Relaxed point defects in K2ZnH4 (Pnma)

Each is one defect in a periodic cell, named by the atoms that it adds and removes. Nearby atoms may have rearranged, and its site needn't be the most stable one. Unless it was free, the lattice is the bulk crystal's, which may come from another functional.

One Zn vacancy (H64K32Zn15), relaxed in r2SCAN:
111
Lattice="-7.7374 0 10.1585 0 0 -20.3169 15.4747 -11.5366 -10.1585" pbc="T T T"
H 14.128 -11.404 -28.75
K 12.668 -10.082 -26.306
H 10.093 -10.089 -24.653
K 11.495 -10.091 -22.208
H 9.161 -8.525 -21.905
K 6.507 -7.209 -21.245
H 9.184 -7.118 -19.66
Zn 13.434 -10.13 -19.464
Zn 5.713 -4.33 -19.489
H 1.55 -1.407 -19.541
H 11.802 -10.203 -19.354
K 9.015 -9.988 -19.421
H 4.081 -4.296 -19.401
H 14.089 -11.474 -18.798
H 6.288 -5.68 -18.769
H 6.348 -8.747 -18.629
K 3.983 -7.203 -18.4
K 7.9 -7.11 -17.17
K 0.061 -1.61 -17.171
H 9.985 -11.461 -17.008
H 9.976 -8.842 -17.035
H 9.927 -10.691 -16.939
H 2.457 -5.59 -16.82
H 2.449 -2.893 -16.752
H 0.227 -4.262 -16.154
K 5.119 -4.314 -16.151
Zn 1.863 -4.27 -16.055
K 12.422 -10.04 -16.005
H 5.351 -7.216 -15.978
H 2.393 -4.302 -14.498
Zn 5.916 -7.266 -14.431
H 7.548 -7.349 -14.401
Zn -1.818 -1.385 -14.436
H -0.18 -1.29 -14.435
K 2.631 -7.19 -14.297
H 10.301 -10.245 -14.243
H 5.293 -8.598 -13.712
H 5.382 -5.923 -13.66
H -2.336 -2.728 -13.658
H -2.434 -0.056 -13.71
K 7.781 -10.103 -13.351
K -0.101 -4.326 -13.343
K 3.77 -4.328 -12.044
K 11.509 -10.09 -11.932
H 1.485 -5.852 -11.824
H 1.421 -2.77 -11.686
H -6.312 -0.111 -11.709
H 9.127 -8.563 -11.623
H 3.661 -7.227 -11.08
K 6.498 -7.246 -11.083
H -4.076 -1.459 -11.104
K -1.226 -1.427 -11.116
Zn 2.028 -7.175 -11.035
Zn -5.706 -1.44 -10.964
H 6.2 -10.099 -10.883
H -1.492 -4.318 -10.888
H 9.225 -7.186 -9.376
Zn 5.693 -4.342 -9.319
H 1.514 -1.506 -9.34
K 8.939 -10.096 -9.17
Zn 13.507 -10.092 -9.199
K 1.24 -4.309 -9.192
H 4.064 -4.324 -9.244
H 11.875 -10.12 -9.088
H 6.274 -8.774 -8.595
H 6.287 -5.659 -8.552
H -1.408 -3.012 -8.575
K 3.932 -7.246 -8.262
K -3.668 -1.504 -8.329
K 7.807 -7.231 -6.952
K 0.089 -1.405 -6.938
H 10.146 -11.404 -6.625
H 10.139 -8.74 -6.607
H 2.471 -5.607 -6.649
H 2.426 -2.941 -6.585
H 7.897 -10.082 -5.968
K 5.066 -4.36 -5.995
H 0.214 -4.338 -5.978
Zn 9.519 -10.08 -5.883
Zn 1.847 -4.304 -5.881
H 5.308 -7.239 -5.75
H -2.447 -1.356 -5.744
K 2.607 -7.45 -4.257
H 2.378 -4.321 -4.323
Zn 5.899 -7.189 -4.21
H 7.534 -7.157 -4.184
H -0.196 -1.496 -4.19
Zn -1.83 -1.446 -4.208
K -5.071 -1.393 -3.948
H 5.323 -5.829 -3.502
H -2.426 -2.816 -3.522
H 5.352 -8.504 -3.405
H -2.356 -0.156 -3.356
K 7.599 -10.087 -3.184
K -0.096 -4.348 -3.167
K 3.744 -4.366 -1.904
H 1.415 -5.883 -1.523
H 1.402 -2.787 -1.497
H -6.368 -0.108 -1.416
H 3.649 -7.226 -0.853
H -4.096 -1.433 -0.878
K -1.23 -1.436 -0.924
Zn 2.015 -7.217 -0.786
H -1.494 -4.358 -0.713
Zn -5.727 -1.452 -0.746
H 6.301 -10.101 -0.597
K 1.23 -4.36 0.938
H -1.451 -2.984 1.542
K -3.754 -1.444 1.929
H -2.393 -1.435 4.338
K -5.109 -1.437 6.053
